Relaxed structures from a DFT study of the gas-phase protolysis AlF3 + N2H4 → Al(NH2NH)F2 + HF

They can include metastable forms and fragments. Learned potentials proposed many of the starting structures.

A free molecule (1 Al, 2 F, 3 H and 2 N atoms, singlet), relaxed in ωB97X-D3(BJ):
8
pbc="F F F"
Al -0.109 0.949 -0.536
F -0.447 1.125 -2.143
F 0.757 2.17 0.172
N -0.924 -0.325 0.427
H -1.199 -0.537 1.373
N 0.439 -0.817 0.122
H 1.063 -0.844 0.923
H 0.42 -1.721 -0.337

The reactants' complex (1 Al, 3 F, 4 H and 2 N atoms, singlet), relaxed in ωB97X-D3(BJ):
10
pbc="F F F"
Al 0.582 -1.034 0.761
F 1.025 -0.413 2.234
F 1.727 -1.026 -0.454
F -0.458 -2.333 0.78
N 0.034 1.294 -0.824
H -0.59 1.644 -1.542
H 0.81 0.801 -1.257
N -0.653 0.352 0.009
H -1.084 0.865 0.775
H -1.392 -0.152 -0.482
